Relaxed structures from a DFT study of ZnF adsorbed on Mo(110)

They can include metastable forms and reference structures, such as a clean host or a free molecule. Learned potentials proposed many of the starting structures, and made any amorphous part.

A slab (FMo64Zn), relaxed in rev-vdW-DF2 with the first 32 atoms held:
66
Lattice="10.9074 0 0 -3.6358 10.2836 0 0 0 22.5" pbc="T T F"
Mo 0 0 6
Mo 2.727 0 6
Mo 5.454 0 6
Mo 8.181 0 6
Mo -0.909 2.571 6
Mo 1.818 2.571 6
Mo 4.545 2.571 6
Mo 7.272 2.571 6
Mo -1.818 5.142 6
Mo 0.909 5.142 6
Mo 3.636 5.142 6
Mo 6.363 5.142 6
Mo -2.727 7.713 6
Mo 0 7.713 6
Mo 2.727 7.713 6
Mo 5.454 7.713 6
Mo 0.909 1.285 8.226
Mo 3.636 1.285 8.226
Mo 6.363 1.285 8.226
Mo 9.089 1.285 8.226
Mo 0 3.856 8.226
Mo 2.727 3.856 8.226
Mo 5.454 3.856 8.226
Mo 8.181 3.856 8.226
Mo -0.909 6.427 8.226
Mo 1.818 6.427 8.226
Mo 4.545 6.427 8.226
Mo 7.272 6.427 8.226
Mo -1.818 8.998 8.226
Mo 0.909 8.998 8.226
Mo 3.636 8.998 8.226
Mo 6.363 8.998 8.226
Mo 5.462 0.013 10.447
Mo 9.08 5.13 10.447
Mo 2.725 0.004 10.459
Mo -0.907 2.57 10.466
Mo 1.818 2.571 10.459
Mo 4.543 2.574 10.466
Mo 7.268 2.573 10.463
Mo 0.914 5.143 10.464
Mo 6.359 5.143 10.466
Mo 3.614 5.157 10.469
Mo 0.02 7.699 10.482
Mo 2.728 7.707 10.464
Mo 5.454 7.713 10.459
Mo 8.176 7.713 10.459
Mo -3.625 10.276 10.464
Mo 4.547 10.282 10.466
Mo -0.95 6.353 12.544
Mo 0.966 9.061 12.544
Mo 0.93 1.272 12.606
Mo 3.631 1.3 12.6
Mo 6.372 1.304 12.607
Mo 9.079 1.293 12.598
Mo -0.021 3.834 12.594
Mo 8.166 3.842 12.607
Mo 2.697 3.88 12.593
Mo 5.461 3.851 12.602
Mo 4.513 6.447 12.593
Mo 7.256 6.426 12.6
Mo 3.65 9.025 12.594
Mo 6.383 8.982 12.606
Mo -1.85 9.021 12.662
Mo 1.861 6.397 12.799
Zn -0.389 7.988 14.682
F 1.375 6.74 14.761

A slab (FMo64Zn), relaxed in rev-vdW-DF2 with the first 32 atoms held:
66
Lattice="10.9074 0 0 -3.6358 10.2836 0 0 0 22.5" pbc="T T F"
Mo 0 0 6
Mo 2.727 0 6
Mo 5.454 0 6
Mo 8.181 0 6
Mo -0.909 2.571 6
Mo 1.818 2.571 6
Mo 4.545 2.571 6
Mo 7.272 2.571 6
Mo -1.818 5.142 6
Mo 0.909 5.142 6
Mo 3.636 5.142 6
Mo 6.363 5.142 6
Mo -2.727 7.713 6
Mo 0 7.713 6
Mo 2.727 7.713 6
Mo 5.454 7.713 6
Mo 0.909 1.285 8.226
Mo 3.636 1.285 8.226
Mo 6.363 1.285 8.226
Mo 9.089 1.285 8.226
Mo 0 3.856 8.226
Mo 2.727 3.856 8.226
Mo 5.454 3.856 8.226
Mo 8.181 3.856 8.226
Mo -0.909 6.427 8.226
Mo 1.818 6.427 8.226
Mo 4.545 6.427 8.226
Mo 7.272 6.427 8.226
Mo -1.818 8.998 8.226
Mo 0.909 8.998 8.226
Mo 3.636 8.998 8.226
Mo 6.363 8.998 8.226
Mo -0.902 2.578 10.45
Mo 2.723 7.704 10.45
Mo 0.003 -0.001 10.462
Mo 2.727 0 10.464
Mo 5.448 -0.001 10.459
Mo 8.181 0 10.463
Mo 1.819 2.57 10.464
Mo 4.547 2.569 10.466
Mo 7.271 2.577 10.459
Mo -1.817 5.143 10.464
Mo 0.907 5.143 10.463
Mo 3.637 5.141 10.464
Mo 6.362 5.142 10.464
Mo -0.001 7.711 10.464
Mo 5.456 7.711 10.462
Mo 8.178 7.715 10.47
Mo 0.901 1.283 12.604
Mo 3.641 1.285 12.603
Mo 6.354 1.292 12.624
Mo 9.109 1.28 12.597
Mo 0 3.85 12.596
Mo 2.72 3.862 12.599
Mo 5.456 3.852 12.603
Mo 8.168 3.86 12.601
Mo -0.907 6.426 12.604
Mo 1.824 6.429 12.597
Mo 4.544 6.436 12.604
Mo 7.278 6.422 12.601
Mo -1.811 8.994 12.601
Mo 0.901 9.009 12.601
Mo 3.648 8.982 12.598
Mo 6.362 8.999 12.616
Zn 7.746 0.309 14.798
F 7.973 0.156 16.555

A slab (FMo64Zn), relaxed in rev-vdW-DF2 with the first 32 atoms held:
66
Lattice="10.9074 0 0 -3.6358 10.2836 0 0 0 22.5" pbc="T T F"
Mo 0 0 6
Mo 2.727 0 6
Mo 5.454 0 6
Mo 8.181 0 6
Mo -0.909 2.571 6
Mo 1.818 2.571 6
Mo 4.545 2.571 6
Mo 7.272 2.571 6
Mo -1.818 5.142 6
Mo 0.909 5.142 6
Mo 3.636 5.142 6
Mo 6.363 5.142 6
Mo -2.727 7.713 6
Mo 0 7.713 6
Mo 2.727 7.713 6
Mo 5.454 7.713 6
Mo 0.909 1.285 8.226
Mo 3.636 1.285 8.226
Mo 6.363 1.285 8.226
Mo 9.089 1.285 8.226
Mo 0 3.856 8.226
Mo 2.727 3.856 8.226
Mo 5.454 3.856 8.226
Mo 8.181 3.856 8.226
Mo -0.909 6.427 8.226
Mo 1.818 6.427 8.226
Mo 4.545 6.427 8.226
Mo 7.272 6.427 8.226
Mo -1.818 8.998 8.226
Mo 0.909 8.998 8.226
Mo 3.636 8.998 8.226
Mo 6.363 8.998 8.226
Mo -0.905 2.568 10.448
Mo 0.91 5.156 10.446
Mo 4.539 10.275 10.446
Mo 7.271 10.28 10.445
Mo 2.719 0.003 10.478
Mo 5.447 0.002 10.466
Mo 1.826 2.571 10.455
Mo 4.546 2.57 10.462
Mo 7.265 2.573 10.461
Mo 3.638 5.144 10.467
Mo 6.365 5.14 10.474
Mo 9.083 5.157 10.479
Mo -2.721 7.7 10.481
Mo 0.005 7.71 10.465
Mo 2.729 7.71 10.466
Mo 5.459 7.705 10.459
Mo 9.065 1.249 12.584
Mo 0.907 1.292 12.64
Mo 3.647 1.292 12.612
Mo 6.332 1.282 12.609
Mo 8.166 3.775 12.596
Mo 0.017 3.888 12.583
Mo 2.748 3.851 12.593
Mo 5.434 3.858 12.611
Mo 1.771 6.446 12.607
Mo 4.589 6.418 12.609
Mo 0.938 8.987 12.61
Mo 3.625 8.998 12.593
Mo 6.377 8.99 12.598
Mo -1.811 9.064 12.569
Mo -0.865 6.373 12.676
Mo 7.221 6.489 12.677
F -2.267 6.459 14.272
Zn -0.826 2.51 14.644

A slab (FMo64Zn), relaxed in rev-vdW-DF2 with the first 32 atoms held:
66
Lattice="10.9074 0 0 -3.6358 10.2836 0 0 0 22.5" pbc="T T F"
Mo 0 0 6
Mo 2.727 0 6
Mo 5.454 0 6
Mo 8.181 0 6
Mo -0.909 2.571 6
Mo 1.818 2.571 6
Mo 4.545 2.571 6
Mo 7.272 2.571 6
Mo -1.818 5.142 6
Mo 0.909 5.142 6
Mo 3.636 5.142 6
Mo 6.363 5.142 6
Mo -2.727 7.713 6
Mo 0 7.713 6
Mo 2.727 7.713 6
Mo 5.454 7.713 6
Mo 0.909 1.285 8.226
Mo 3.636 1.285 8.226
Mo 6.363 1.285 8.226
Mo 9.089 1.285 8.226
Mo 0 3.856 8.226
Mo 2.727 3.856 8.226
Mo 5.454 3.856 8.226
Mo 8.181 3.856 8.226
Mo -0.909 6.427 8.226
Mo 1.818 6.427 8.226
Mo 4.545 6.427 8.226
Mo 7.272 6.427 8.226
Mo -1.818 8.998 8.226
Mo 0.909 8.998 8.226
Mo 3.636 8.998 8.226
Mo 6.363 8.998 8.226
Mo 8.194 0.019 10.435
Mo 5.455 0.002 10.464
Mo -0.907 2.574 10.466
Mo 1.82 2.566 10.464
Mo 4.544 2.573 10.458
Mo 7.267 2.575 10.463
Mo 0.906 5.138 10.461
Mo 6.353 5.146 10.464
Mo 9.084 5.142 10.464
Mo 3.62 5.153 10.471
Mo -2.724 7.713 10.458
Mo 0.016 7.701 10.471
Mo 2.724 7.708 10.453
Mo 5.455 7.714 10.464
Mo -3.63 10.281 10.463
Mo -0.902 10.276 10.464
Mo 0.909 1.277 12.601
Mo 3.632 1.29 12.599
Mo 6.348 1.302 12.606
Mo 9.087 1.282 12.588
Mo -0.024 3.823 12.587
Mo 2.726 3.827 12.587
Mo 5.455 3.859 12.607
Mo 8.172 3.853 12.601
Mo -0.937 6.416 12.587
Mo 4.552 6.445 12.605
Mo 7.277 6.425 12.6
Mo -1.816 9 12.605
Mo 0.926 9.008 12.606
Mo 3.654 9.028 12.596
Mo 6.383 8.99 12.605
Mo 1.782 6.38 12.711
F 1.71 6.274 14.802
Zn 2.931 7.934 14.769
